Relaxed point defects in SnHfRu2 (Fm-3m)

Each is one defect in a periodic cell, named by the atoms that it adds and removes. Nearby atoms may have rearranged, and its site needn't be the most stable one. Unless it was free, the lattice is the bulk crystal's, which may come from another functional.

One Sn vacancy (Hf16Ru32Sn15, net moment 2.7 μB), relaxed in r2SCAN:
63
Lattice="-6.403 6.403 -6.403 6.403 6.403 -6.403 6.403 -6.403 -6.403" pbc="T T T"
Sn 6.403 3.208 -16.008
Ru 4.799 1.607 -14.408
Ru 8.015 1.604 -14.4
Ru 4.798 4.808 -14.417
Sn 6.404 0.006 -12.8
Hf 9.66 0.039 -12.766
Sn 3.195 3.2 -12.806
Hf 6.401 3.207 -12.807
Hf 3.196 6.401 -12.804
Ru 1.579 1.548 -11.258
Ru 1.567 -1.568 -11.224
Ru 4.799 -1.602 -11.198
Ru 8.015 -1.595 -11.201
Ru 4.788 1.606 -11.199
Ru 7.981 1.605 -11.2
Ru 1.594 4.791 -11.201
Ru 4.795 4.801 -11.202
Ru 1.602 8.007 -11.198
Hf -0.039 0.039 -9.66
Hf 3.198 -3.199 -9.594
Sn 6.403 -3.203 -9.598
Hf 9.601 -3.191 -9.601
Sn 3.195 -0.001 -9.605
Hf 6.401 -0.002 -9.598
Sn 9.641 0.044 -9.641
Sn -0.044 3.164 -9.641
Hf 3.191 3.204 -9.601
Sn 6.4 3.205 -9.6
Hf 0.002 6.404 -9.598
Sn 3.202 6.402 -9.598
Ru 7.97 -4.822 -7.97
Ru 1.589 -1.59 -8.012
Ru 4.798 -1.612 -7.997
Ru 7.992 -1.61 -7.992
Ru -1.606 1.605 -7.981
Ru 1.594 1.604 -8.014
Ru 4.795 1.604 -8.005
Ru 8.006 1.602 -8.006
Ru -1.602 4.799 -8.006
Ru 1.609 4.813 -7.992
Ru 4.821 4.835 -7.97
Ru 6.352 -6.353 -6.352
Hf 6.364 -3.258 -6.363
Sn 3.238 -3.239 -6.359
Sn -0.006 0.006 -6.404
Hf 3.196 0.001 -6.404
Sn 6.397 -0.001 -6.397
Sn -3.206 3.205 -6.4
Hf 0.002 3.207 -6.401
Sn 3.202 3.208 -6.403
Hf 6.411 3.207 -6.411
Hf -3.208 6.394 -6.411
Ru 4.855 4.824 -4.855
Ru 1.603 -1.604 -4.801
Ru 4.797 -1.579 -4.797
Ru -1.607 1.606 -4.787
Ru 1.602 1.607 -4.799
Ru 4.796 1.615 -4.796
Hf 3.233 -3.233 -3.232
Hf 0.008 -0.009 -3.195
Sn 3.197 0.003 -3.197
Ru 1.579 -1.579 -1.579
Ru -1.548 1.548 -1.579
